Relaxed structures: Na2CaOF2

In strained Na2CaOF2, one Ca atom in 4 was replaced by K, Ag or La. All runs used one cell of 24 atoms, in which the atoms and the lattice normal to the strained plane relaxed.

Na2CaOF2 (P4/mmm), under +1% of biaxial strain in the (001) plane (on the ordered crystal's own axes), relaxed in PBEsol (VASP):
{"group": "P4/mmm", "cell": {"a": 4.693, "c": 4.539}, "sites": [["Ca", "1d", 0.5, 0.5, 0.5], ["F", "2e", 0, 0.5, 0.5], ["Na", "2f", 0, 0.5, 0], ["O", "1c", 0.5, 0.5, 0]]}

Na2CaOF2 (P4/mmm), under +1% of biaxial strain in the (001) plane (on the ordered crystal's own axes), relaxed in PBE+D3(BJ) (CP2K):
{"group": "P4/mmm", "cell": {"a": 4.693, "c": 4.573}, "sites": [["Ca", "1d", 0.5, 0.5, 0.5], ["F", "2e", 0, 0.5, 0.5], ["Na", "2f", 0, 0.5, 0], ["O", "1c", 0.5, 0.5, 0]]}

K substituting for Ca in Na2CaOF2 (P4/mmm), under +1% of biaxial strain in the (001) plane (on the ordered crystal's own axes), 1 in 4, spin-polarized, relaxed in PBEsol (VASP):
{"group": "I4/mmm", "cell": {"a": 9.386, "c": 9.154}, "sites": [["Ca", "2b", 0, 0, 0.5], ["Ca", "4c", 0, 0.5, 0], ["F", "8i", 0, 0.2648, 0], ["F", "8j", 0, 0.2492, 0.5], ["K", "2a", 0, 0, 0], ["Na", "16n", 0, 0.2509, 0.2474], ["O", "4d", 0, 0.5, 0.25], ["O", "4e", 0, 0, 0.2654]]}

K substituting for Ca in Na2CaOF2 (P4/mmm), under +1% of biaxial strain in the (001) plane (on the ordered crystal's own axes), 1 in 4, spin-polarized, relaxed in PBE+D3(BJ) (CP2K):
{"group": "I4/mmm", "cell": {"a": 9.386, "c": 9.217}, "sites": [["Ca", "2b", 0, 0, 0.5], ["Ca", "4c", 0, 0.5, 0], ["F", "8i", 0, 0.2635, 0], ["F", "8j", 0, 0.2493, 0.5], ["K", "2a", 0, 0, 0], ["Na", "16n", 0, 0.2502, 0.2459], ["O", "4d", 0, 0.5, 0.25], ["O", "4e", 0, 0, 0.2647]]}

Ag substituting for Ca in Na2CaOF2 (P4/mmm), under +1% of biaxial strain in the (001) plane (on the ordered crystal's own axes), 1 in 4, spin-polarized, relaxed in PBEsol (VASP):
{"group": "I4/mmm", "cell": {"a": 9.386, "c": 8.909}, "sites": [["Ag", "2a", 0, 0, 0], ["Ca", "2b", 0, 0, 0.5], ["Ca", "4c", 0, 0.5, 0], ["F", "8i", 0, 0.2591, 0], ["F", "8j", 0, 0.245, 0.5], ["Na", "16n", 0, 0.2498, 0.2452], ["O", "4d", 0, 0.5, 0.25], ["O", "4e", 0, 0, 0.2403]]}

Ag substituting for Ca in Na2CaOF2 (P4/mmm), under +1% of biaxial strain in the (001) plane (on the ordered crystal's own axes), 1 in 4, spin-polarized, relaxed in PBE+D3(BJ) (CP2K):
{"group": "I4/mmm", "cell": {"a": 9.386, "c": 8.985}, "sites": [["Ag", "2a", 0, 0, 0], ["Ca", "2b", 0, 0, 0.5], ["Ca", "4c", 0, 0.5, 0], ["F", "8i", 0, 0.2571, 0], ["F", "8j", 0, 0.2457, 0.5], ["Na", "16n", 0, 0.2496, 0.2449], ["O", "4d", 0, 0.5, 0.25], ["O", "4e", 0, 0, 0.2427]]}

La substituting for Ca in Na2CaOF2 (P4/mmm), under +1% of biaxial strain in the (001) plane (on the ordered crystal's own axes), 1 in 4, spin-polarized, relaxed in PBEsol (VASP):
{"group": "I4/mmm", "cell": {"a": 9.386, "c": 9.241}, "sites": [["Ca", "2b", 0, 0, 0.5], ["Ca", "4c", 0, 0.5, 0], ["F", "8i", 0, 0.2542, 0], ["F", "8j", 0, 0.2483, 0.5], ["La", "2a", 0, 0, 0], ["Na", "16n", 0, 0.2553, 0.257], ["O", "4d", 0, 0.5, 0.25], ["O", "4e", 0, 0, 0.248]]}

La substituting for Ca in Na2CaOF2 (P4/mmm), under +1% of biaxial strain in the (001) plane (on the ordered crystal's own axes), 1 in 4, spin-polarized, relaxed in PBE+D3(BJ) (CP2K):
{"group": "I4/mmm", "cell": {"a": 9.386, "c": 9.327}, "sites": [["Ca", "2b", 0, 0, 0.5], ["Ca", "4c", 0, 0.5, 0], ["F", "8i", 0, 0.2547, 0], ["F", "8j", 0, 0.2487, 0.5], ["La", "2a", 0, 0, 0], ["Na", "16n", 0, 0.2551, 0.2565], ["O", "4d", 0, 0.5, 0.25], ["O", "4e", 0, 0, 0.2486]]}
